Relaxed surfaces of SrRuSiLi2 (P4/nmm)

Miller indices refer to the conventional cell with roughly a = 4.3 Å, c = 25.0 Å. A slab's termination, or an adsorbate's site, needn't be the most stable one. Unless it was free, the lattice is the bulk crystal's, which may come from another functional.

A (001) slab (8 Li, 4 Ru, 4 Si and 4 Sr atoms), relaxed in r2SCAN:
20
Lattice="4.2725 0 0 0 4.2725 0 0 0 37.2276" pbc="T T F"
Sr 3.204 3.204 7.774
Si 1.068 1.068 9.093
Ru 3.204 1.068 10.14
Ru 1.068 3.204 10.14
Si 3.204 3.204 11.209
Sr 1.068 1.068 12.552
Li 3.204 3.204 14.225
Li 3.204 1.068 16.312
Li 1.068 3.204 16.312
Li 3.204 3.204 18.577
Li 1.068 1.068 18.65
Li 3.204 1.068 20.916
Li 1.068 3.204 20.916
Li 1.068 1.068 23.002
Sr 3.204 3.204 24.675
Si 1.068 1.068 26.018
Ru 3.204 1.068 27.087
Ru 1.068 3.204 27.087
Si 3.204 3.204 28.135
Sr 1.068 1.068 29.454

A (100) slab (24 Li, 12 Ru, 12 Si and 12 Sr atoms), relaxed in r2SCAN:
60
Lattice="4.2725 0 0 0 25.2987 0 0 0 26.0813" pbc="T T F"
Li 3.204 7.597 6.916
Sr 3.204 19.245 7.437
Li 1.068 15.071 7.491
Li 1.068 10.123 7.647
Li 3.204 12.524 7.593
Sr 3.204 1.723 7.724
Si 3.204 5.028 7.711
Ru 1.068 4.035 7.805
Ru 1.068 21.511 7.867
Si 3.204 22.528 7.905
Li 1.068 17.251 9.526
Sr 1.068 6.575 9.692
Li 3.204 10.123 9.681
Li 1.068 12.658 9.727
Li 3.204 15.037 9.692
Si 1.068 20.182 9.807
Si 1.068 3 9.887
Ru 3.204 4.076 9.868
Ru 3.204 21.25 9.894
Sr 1.068 23.735 10.001
Ru 1.068 4.174 11.949
Li 3.204 12.579 11.911
Li 1.068 15.039 11.889
Sr 3.204 18.725 11.891
Sr 3.204 1.699 11.99
Si 3.204 5.232 11.95
Li 3.204 8.179 11.977
Li 1.068 10.321 11.967
Ru 1.068 21.142 11.996
Si 3.204 22.195 12.043
Si 1.068 3.103 14.038
Ru 3.204 4.157 14.085
Li 3.204 14.978 14.114
Li 1.068 17.119 14.104
Si 1.068 20.067 14.131
Ru 3.204 21.125 14.133
Sr 1.068 23.6 14.091
Sr 1.068 6.573 14.19
Li 3.204 10.26 14.192
Li 1.068 12.72 14.171
Sr 3.204 1.564 16.08
Ru 1.068 4.048 16.187
Ru 1.068 21.223 16.213
Si 3.204 22.299 16.194
Si 3.204 5.117 16.275
Li 1.068 10.262 16.389
Li 3.204 12.641 16.355
Li 1.068 15.176 16.4
Sr 3.204 18.724 16.39
Li 3.204 8.048 16.555
Si 1.068 2.77 18.176
Ru 3.204 3.787 18.215
Ru 3.204 21.263 18.276
Li 3.204 15.176 18.434
Si 1.068 20.27 18.37
Sr 1.068 23.576 18.357
Li 1.068 12.775 18.488
Sr 1.068 6.054 18.644
Li 3.204 10.227 18.59
Li 1.068 17.701 19.165

A (113) slab (32 Li, 16 Ru, 16 Si and 16 Sr atoms), relaxed in r2SCAN with the first 30 atoms held:
80
Lattice="6.0422 0 0 3.0211 26.8732 0 0 0 26.4549" pbc="T T F"
Li 1.511 7.683 11.199
Li 4.532 7.683 11.199
Sr 3.021 3.654 11.359
Sr 3.021 21.673 11.397
Li 6.042 5.223 11.922
Ru 1.511 0.863 11.964
Ru 4.532 0.863 11.964
Li 6.042 14.518 12.042
Ru 4.532 18.877 12
Ru 7.553 18.877 12
Sr 3.021 16.087 12.605
Sr 6.042 24.941 12.567
Li 1.511 12.057 12.766
Li 4.532 12.057 12.766
Si 3.021 26.252 13.037
Si 6.042 17.377 13.067
Li 6.042 9.317 13.388
Li 3.021 9.405 13.42
Si 3.021 1.345 13.741
Si 3.021 19.343 13.771
Li 1.511 6.664 14.043
Li 4.532 6.664 14.043
Sr 6.042 2.635 14.204
Sr 6.042 20.654 14.241
Li 3.021 4.204 14.766
Ru 4.532 17.859 14.844
Ru 7.553 17.859 14.844
Ru 4.532 26.718 14.808
Ru 7.553 26.718 14.808
Li 3.021 13.499 14.887
Li 3.013 11.652 7.913
Li 6.034 11.782 7.958
Si 3.02 3.332 8.241
Sr 6.041 4.455 8.28
Si 3.021 21.296 8.272
Sr 6.042 22.485 8.448
Li 1.478 8.865 8.474
Li 4.549 8.869 8.48
Li 3.02 6.131 8.842
Li 3.021 15.637 8.819
Ru 1.476 1.908 9.232
Ru 4.565 1.909 9.232
Ru 4.567 19.895 9.255
Ru 7.518 19.895 9.256
Sr 3.021 26.047 9.593
Sr 6.042 17.206 9.68
Li 1.573 13.222 10.058
Li 4.478 13.224 10.055
Si 3.021 0.442 10.187
Si 3.021 18.412 10.212
Li 2.993 10.409 10.557
Li 6.014 10.52 10.58
Si 6.042 2.463 10.976
Si 6.042 20.453 10.996
Sr 3.022 23.887 15.347
Sr 6.042 15.059 15.47
Li 1.352 11.204 15.599
Li 4.496 11.045 15.817
Si 3.017 16.27 15.843
Si 6.043 25.117 15.786
Li 6.665 8.415 16.066
Li 3.558 8.281 16.176
Li 5.392 5.606 16.533
Si 6.045 0.267 16.603
Si 6.039 18.315 16.616
Sr 3.035 1.432 17.156
Li 2.307 5.646 17.212
Sr 3.018 19.586 17.206
Ru 4.558 25.628 17.528
Ru 7.531 25.627 17.526
Ru 4.488 16.858 17.582
Ru 7.58 16.853 17.583
Li 6.078 2.929 17.805
Li 2.52 10.474 18.072
Li 5.978 12.573 18.128
Sr 6.044 23.04 18.305
Li 5.479 9.39 18.405
Si 3.024 24.191 18.477
Sr 2.996 14.349 18.563
Si 6.027 15.447 18.591

A (101) slab (24 Li, 12 Ru, 12 Si and 12 Sr atoms), relaxed in r2SCAN with the first 26 atoms held:
60
Lattice="4.2725 0 0 0 25.6569 0 0 0 29.1032" pbc="T T F"
Si 3.204 1.839 11.913
Ru 1.068 2.861 12.085
Sr 1.068 17.561 12.401
Sr 3.204 5.25 12.489
Ru 3.204 19.95 12.805
Si 1.068 20.972 12.978
Li 1.068 8.937 13.112
Li 3.204 11.274 13.506
Sr 1.068 0.111 13.787
Li 1.068 13.518 13.885
Ru 3.204 2.505 14.192
Li 3.204 15.562 14.23
Si 1.068 3.543 14.367
Si 3.204 18.556 14.736
Li 1.068 6.538 14.873
Ru 1.068 19.594 14.911
Li 3.204 8.581 15.218
Sr 3.204 21.989 15.316
Li 1.068 10.826 15.597
Li 3.204 13.163 15.992
Si 3.204 1.128 16.126
Ru 1.068 2.149 16.298
Sr 1.068 16.85 16.614
Sr 3.204 4.538 16.702
Ru 3.204 19.239 17.018
Si 1.068 20.26 17.19
Si 3.204 2.604 7.8
Ru 1.068 3.576 8.003
Sr 3.204 5.876 8.112
Li 1.068 9.639 8.779
Li 3.204 12.081 9.217
Sr 1.068 0.87 9.536
Li 3.204 16.822 9.455
Li 1.068 14.323 9.725
Ru 3.204 3.285 10.035
Si 1.068 4.351 10.212
Li 1.068 7.232 10.569
Si 3.204 19.244 10.558
Ru 1.068 20.209 10.78
Li 3.204 9.335 10.933
Sr 3.204 22.545 10.989
Li 1.068 11.589 11.353
Li 3.204 14.027 11.698
Li 1.068 8.072 17.406
Li 3.204 10.51 17.751
Sr 1.068 25.212 18.114
Li 1.068 12.764 18.17
Ru 3.204 1.89 18.324
Si 1.068 2.856 18.545
Li 3.204 14.867 18.534
Si 3.204 17.749 18.891
Ru 1.068 18.815 19.069
Li 3.204 7.777 19.378
Li 1.068 5.278 19.649
Sr 3.204 21.229 19.567
Li 1.068 10.018 19.886
Li 3.204 12.46 20.324
Sr 1.068 16.223 20.992
Ru 3.204 18.524 21.1
Si 1.068 19.495 21.303

A (102) slab (24 Li, 12 Ru, 12 Si and 12 Sr atoms), relaxed in r2SCAN with the first 27 atoms held:
60
Lattice="4.2725 0 0 0 26.7028 0 0 0 29.3099" pbc="T T F"
Li 3.204 8.074 12.027
Ru 1.068 1.552 12.079
Li 3.204 15.123 12.154
Li 1.068 10.231 12.756
Sr 3.204 3.848 12.855
Si 3.204 18.001 13.125
Sr 1.068 25.271 13.326
Li 3.204 12.476 13.514
Ru 1.068 18.998 13.462
Ru 3.204 0.869 14.103
Li 1.068 7.391 14.051
Sr 3.204 21.299 14.239
Si 1.068 1.866 14.44
Sr 1.068 16.019 14.711
Li 3.204 9.636 14.81
Li 1.068 4.743 15.412
Li 1.068 11.793 15.538
Ru 3.204 18.314 15.486
Si 1.068 19.296 15.818
Si 3.204 25.906 15.796
Ru 1.068 0.185 16.127
Li 3.204 6.707 16.075
Li 3.204 13.756 16.201
Li 1.068 8.863 16.804
Sr 3.204 2.481 16.903
Si 3.204 16.633 17.173
Sr 1.068 23.904 17.374
Si 3.204 1.97 7.804
Ru 1.068 2.9 8.159
Sr 3.204 5.152 8.633
Si 3.204 19.473 9.168
Sr 1.068 26.698 9.246
Ru 1.068 20.39 9.548
Li 1.068 8.724 9.915
Ru 3.204 2.293 10.118
Sr 3.204 22.63 10.184
Si 1.068 3.318 10.463
Sr 1.068 17.472 10.552
Li 3.204 11.01 10.723
Li 1.068 6.087 11.271
Li 1.068 13.14 11.487
Ru 3.204 19.728 11.493
Si 3.204 0.569 11.748
Si 1.068 20.739 11.853
Ru 1.068 17.627 17.492
Li 3.204 11.189 17.756
Li 1.068 5.826 18.08
Ru 3.204 26.249 18.078
Sr 3.204 19.908 18.318
Si 1.068 0.456 18.46
Li 3.204 8.115 18.866
Sr 1.068 14.704 18.932
Ru 3.204 17.033 19.462
Li 1.068 10.18 19.702
Si 1.068 17.946 19.809
Li 3.204 5.107 19.905
Li 1.068 2.655 19.957
Li 1.068 7.061 20.817
Li 3.204 12.062 20.819
Li 3.204 9.129 21.706

A (102) slab (24 Li, 12 Ru, 12 Si and 12 Sr atoms), relaxed in r2SCAN with the first 28 atoms held:
60
Lattice="4.2725 0 0 0 26.7028 0 0 0 27.5655" pbc="T T F"
Li 1.068 6.111 11.364
Ru 3.204 19.682 11.438
Li 1.068 13.16 11.49
Si 3.204 0.571 11.748
Si 1.068 20.663 11.77
Li 3.204 8.074 12.027
Ru 1.068 1.552 12.079
Li 3.204 15.123 12.154
Li 1.068 10.231 12.756
Sr 3.204 3.848 12.855
Si 3.204 18.001 13.125
Sr 1.068 25.271 13.326
Li 3.204 12.476 13.514
Ru 1.068 18.998 13.462
Ru 3.204 0.869 14.103
Li 1.068 7.391 14.051
Sr 3.204 21.299 14.239
Si 1.068 1.866 14.44
Sr 1.068 16.019 14.711
Li 3.204 9.636 14.81
Li 1.068 4.743 15.412
Li 1.068 11.793 15.538
Ru 3.204 18.314 15.486
Si 1.068 19.296 15.818
Si 3.204 25.906 15.796
Ru 1.068 0.185 16.127
Li 3.204 6.707 16.075
Li 3.204 13.756 16.201
Li 3.204 17.22 7.591
Si 3.204 2.006 7.802
Li 3.204 9.414 7.991
Ru 1.068 2.918 8.165
Sr 3.204 5.207 8.648
Li 1.068 11.748 8.649
Si 3.204 19.356 9.093
Sr 1.068 0.004 9.244
Li 3.204 14.146 9.289
Ru 1.068 20.257 9.481
Li 1.068 8.784 9.988
Sr 3.204 22.532 10.043
Ru 3.204 2.3 10.118
Si 1.068 3.322 10.465
Sr 1.068 17.372 10.586
Li 3.204 11.04 10.677
Li 1.068 8.826 16.889
Sr 3.204 2.495 16.98
Si 3.204 16.545 17.1
Ru 1.068 17.566 17.447
Sr 1.068 24.038 17.522
Li 3.204 11.082 17.578
Ru 3.204 26.312 18.085
Li 1.068 5.72 18.277
Sr 3.204 19.863 18.322
Si 1.068 0.511 18.472
Li 3.204 8.119 18.916
Sr 1.068 14.66 18.918
Ru 3.204 16.949 19.401
Li 1.068 10.452 19.575
Si 1.068 17.861 19.764
Li 1.068 2.647 19.974

A (201) slab (40 Li, 20 Ru, 20 Si and 20 Sr atoms), relaxed in r2SCAN with the first 38 atoms held:
100
Lattice="4.2725 0 0 0 50.7775 0 0 0 25.7513" pbc="T T F"
Li 1.068 14.65 10.942
Li 3.204 40.039 10.942
Li 3.204 16.715 11.117
Sr 1.068 43.764 11.257
Si 3.204 19.741 11.372
Ru 1.068 20.79 11.461
Ru 3.204 46.179 11.461
Si 1.068 47.211 11.548
Sr 3.204 23.21 11.665
Sr 1.068 1.28 11.957
Si 3.204 28.056 12.075
Ru 3.204 3.7 12.162
Ru 1.068 29.089 12.162
Si 1.068 4.749 12.25
Sr 3.204 31.503 12.366
Li 1.068 7.775 12.506
Li 3.204 9.84 12.68
Li 1.068 35.229 12.68
Li 1.068 12.108 12.872
Li 3.204 37.591 12.88
Li 3.204 14.47 13.071
Li 1.068 39.859 13.071
Li 3.204 41.924 13.246
Sr 1.068 18.196 13.386
Si 3.204 44.95 13.501
Ru 3.204 20.61 13.59
Ru 1.068 45.999 13.59
Si 1.068 21.643 13.677
Sr 3.204 48.419 13.794
Sr 1.068 26.489 14.086
Si 3.204 2.488 14.203
Ru 1.068 3.52 14.29
Ru 3.204 28.909 14.29
Si 1.068 29.958 14.379
Sr 3.204 5.935 14.494
Li 1.068 32.984 14.634
Li 1.068 9.66 14.809
Li 3.204 35.049 14.809
Li 1.068 7.71 7.488
Sr 1.068 1.88 7.653
Si 3.204 28.444 7.913
Sr 3.204 31.725 7.943
Ru 3.204 4.111 8.027
Si 1.068 5.116 8.041
Ru 1.068 29.425 8.034
Li 1.068 35.539 8.289
Li 3.204 10.073 8.444
Li 3.204 42.815 8.357
Li 3.204 38.063 8.544
Li 1.068 12.418 8.561
Li 3.204 14.931 8.744
Sr 1.068 18.779 9.007
Li 1.068 40.375 9
Si 3.204 45.304 9.27
Ru 3.204 21.071 9.446
Ru 1.068 46.282 9.426
Sr 3.204 48.638 9.426
Si 1.068 22.086 9.501
Sr 1.068 26.822 9.778
Si 3.204 2.833 9.963
Ru 1.068 3.877 10.064
Ru 3.204 29.315 10.077
Sr 3.204 6.381 10.162
Si 1.068 30.405 10.161
Li 1.068 33.285 10.26
Li 1.068 9.899 10.442
Li 3.204 35.426 10.479
Li 3.204 12.359 10.713
Li 1.068 37.674 10.693
Li 1.068 37.34 15.038
Li 3.204 12.025 15.058
Li 1.068 14.273 15.272
Li 3.204 39.8 15.309
Li 3.204 16.413 15.491
Si 3.204 19.294 15.59
Sr 1.068 43.318 15.59
Ru 1.068 20.384 15.674
Ru 3.204 45.822 15.687
Si 1.068 46.866 15.788
Sr 3.204 22.876 15.973
Sr 1.068 1.061 16.325
Ru 3.204 3.417 16.325
Si 3.204 27.613 16.25
Ru 1.068 28.628 16.305
Si 1.068 4.395 16.481
Sr 3.204 30.92 16.744
Li 3.204 9.324 16.751
Li 1.068 34.768 17.008
Li 1.068 11.636 17.208
Li 3.204 37.281 17.191
Li 1.068 39.626 17.307
Li 1.068 6.884 17.394
Li 3.204 14.16 17.463
Ru 3.204 20.274 17.717
Si 3.204 44.583 17.711
Ru 1.068 45.588 17.724
Sr 1.068 17.974 17.808
Si 1.068 21.255 17.839
Sr 3.204 47.819 18.098
Li 3.204 41.989 18.263

A (203) slab (40 Li, 20 Ru, 20 Si and 20 Sr atoms), relaxed in r2SCAN with the first 48 atoms held:
100
Lattice="4.2725 0 0 0 52.1957 0 0 0 28.6628" pbc="T T F"
Si 3.204 26.769 12.145
Si 3.204 44.253 12.167
Ru 3.204 1.676 12.399
Li 3.204 10.472 12.424
Ru 3.204 19.176 12.425
Ru 1.068 27.774 12.399
Li 1.068 36.478 12.401
Ru 1.068 45.274 12.425
Si 1.068 2.696 12.658
Si 1.068 20.18 12.679
Li 1.068 12.678 12.983
Sr 3.204 30.122 12.994
Li 3.204 38.776 12.983
Sr 3.204 47.628 13.021
Li 1.068 5.64 13.404
Li 3.204 14.687 13.492
Li 3.204 7.649 13.913
Sr 1.068 24.895 13.874
Li 1.068 33.747 13.913
Sr 1.068 42.401 13.901
Si 3.204 0.147 14.216
Si 3.204 17.631 14.237
Ru 1.068 1.151 14.47
Li 1.068 9.856 14.471
Ru 1.068 18.651 14.496
Ru 3.204 27.249 14.47
Li 3.204 36.045 14.495
Ru 3.204 44.749 14.496
Si 1.068 28.27 14.729
Si 1.068 45.754 14.75
Sr 3.204 3.5 15.065
Li 3.204 12.153 15.054
Sr 3.204 21.006 15.092
Li 1.068 38.251 15.054
Li 1.068 31.213 15.474
Li 3.204 40.26 15.562
Sr 1.068 50.468 15.945
Li 1.068 7.125 15.983
Sr 1.068 15.778 15.972
Li 3.204 33.223 15.983
Si 3.204 25.72 16.287
Si 3.204 43.204 16.308
Ru 3.204 0.627 16.541
Ru 1.068 26.725 16.541
Li 1.068 35.429 16.542
Li 3.204 9.422 16.565
Ru 3.204 18.127 16.567
Ru 1.068 44.225 16.567
Li 1.068 9.763 7.588
Si 3.204 27.842 8.107
Li 3.204 11.893 8.296
Ru 1.068 28.797 8.384
Li 1.068 6.899 8.683
Li 3.204 16.398 8.743
Sr 3.204 31.079 8.669
Li 1.068 13.936 8.979
Li 3.204 8.873 9.66
Sr 1.068 25.985 9.711
Li 1.068 34.776 9.68
Si 3.204 1.196 10.11
Si 3.204 18.675 10.119
Li 1.068 11.043 10.322
Ru 1.068 2.136 10.398
Ru 1.068 19.615 10.427
Ru 3.204 28.356 10.385
Li 3.204 37.196 10.355
Si 1.068 29.404 10.646
Sr 3.204 4.492 10.781
Sr 3.204 21.916 10.837
Li 3.204 13.405 10.89
Li 3.204 41.903 10.906
Li 1.068 32.236 11.224
Li 1.068 39.396 11.153
Li 1.068 8.081 11.662
Sr 1.068 16.792 11.727
Li 3.204 34.296 11.779
Sr 1.068 51.542 11.761
Si 1.068 1.581 16.796
Si 1.068 19.131 16.816
Li 1.068 11.596 17.193
Li 3.204 37.791 17.188
Sr 3.204 46.56 17.201
Sr 3.204 29.049 17.253
Li 3.204 13.652 17.732
Li 3.204 6.5 17.851
Li 1.068 3.94 18.068
Sr 1.068 23.948 18.081
Sr 1.068 41.459 18.184
Si 3.204 16.493 18.316
Ru 3.204 26.254 18.541
Ru 1.068 17.541 18.576
Ru 3.204 43.766 18.569
Li 1.068 8.707 18.654
Si 1.068 27.196 18.838
Si 1.068 44.718 18.855
Li 3.204 11.11 19.321
Sr 3.204 19.91 19.263
Sr 1.068 14.811 20.29
Ru 3.204 17.094 20.578
Si 1.068 18.05 20.857

A (203) slab (40 Li, 20 Ru, 20 Si and 20 Sr atoms), relaxed in r2SCAN with the first 34 atoms held:
100
Lattice="4.2725 0 0 0 52.1957 0 0 0 25.6662" pbc="T T F"
Si 1.068 2.696 11.008
Si 1.068 20.18 11.03
Li 1.068 12.678 11.333
Sr 3.204 30.122 11.344
Li 3.204 38.776 11.333
Sr 3.204 47.628 11.371
Li 1.068 5.64 11.754
Li 3.204 14.687 11.842
Sr 1.068 24.895 12.224
Li 3.204 7.649 12.263
Li 1.068 33.747 12.263
Sr 1.068 42.401 12.251
Si 3.204 0.147 12.566
Si 3.204 17.631 12.587
Ru 1.068 1.151 12.82
Li 1.068 9.856 12.822
Ru 1.068 18.651 12.846
Ru 3.204 27.249 12.82
Li 3.204 36.045 12.845
Ru 3.204 44.749 12.846
Si 1.068 28.27 13.079
Si 1.068 45.754 13.1
Sr 3.204 3.5 13.415
Li 3.204 12.153 13.404
Sr 3.204 21.006 13.442
Li 1.068 38.251 13.404
Li 1.068 31.213 13.824
Li 3.204 40.26 13.913
Li 1.068 7.125 14.333
Sr 1.068 15.778 14.322
Li 3.204 33.223 14.333
Sr 1.068 50.468 14.295
Si 3.204 25.72 14.637
Si 3.204 43.204 14.658
Li 3.204 16.411 7.153
Sr 1.068 43.835 8.003
Sr 1.068 26.151 8.076
Li 1.068 34.978 8.121
Li 3.204 8.528 8.22
Si 3.204 1.138 8.489
Si 3.204 18.656 8.478
Li 1.068 10.971 8.645
Li 3.204 37.191 8.737
Ru 1.068 2.074 8.767
Ru 1.068 19.586 8.792
Ru 3.204 28.291 8.805
Li 1.068 31.911 8.813
Ru 3.204 45.893 8.853
Si 1.068 29.284 9.004
Sr 3.204 4.419 9.092
Li 3.204 13.474 9.074
Si 1.068 46.891 9.094
Sr 3.204 21.912 9.154
Li 1.068 39.364 9.253
Li 3.204 41.445 9.655
Sr 1.068 16.791 10.115
Sr 1.068 51.451 10.099
Li 1.068 8.17 10.226
Li 3.204 34.155 10.169
Si 3.204 26.719 10.514
Si 3.204 44.222 10.507
Li 3.204 10.472 10.728
Ru 3.204 1.66 10.765
Ru 3.204 19.16 10.794
Ru 1.068 27.734 10.783
Li 1.068 36.466 10.756
Ru 1.068 45.257 10.801
Ru 3.204 0.644 14.865
Li 3.204 9.435 14.91
Ru 3.204 18.167 14.883
Ru 1.068 26.74 14.872
Li 1.068 35.428 14.938
Ru 1.068 44.241 14.901
Si 1.068 1.678 15.159
Si 1.068 19.182 15.152
Li 3.204 37.731 15.441
Li 1.068 11.746 15.498
Sr 3.204 29.109 15.551
Sr 3.204 46.645 15.567
Li 1.068 4.456 16.012
Li 3.204 6.537 16.413
Sr 1.068 23.988 16.512
Li 1.068 32.427 16.592
Sr 1.068 41.482 16.574
Si 3.204 51.205 16.573
Si 3.204 16.617 16.662
Ru 1.068 0.007 16.813
Li 1.068 8.71 16.929
Li 3.204 13.99 16.854
Ru 1.068 17.61 16.861
Ru 3.204 26.315 16.874
Ru 3.204 43.826 16.9
Li 3.204 34.929 17.022
Si 1.068 27.245 17.188
Si 1.068 44.763 17.177
Li 1.068 37.373 17.447
Li 3.204 10.923 17.545
Sr 3.204 19.75 17.59
Sr 3.204 2.066 17.664
Li 1.068 29.489 18.513
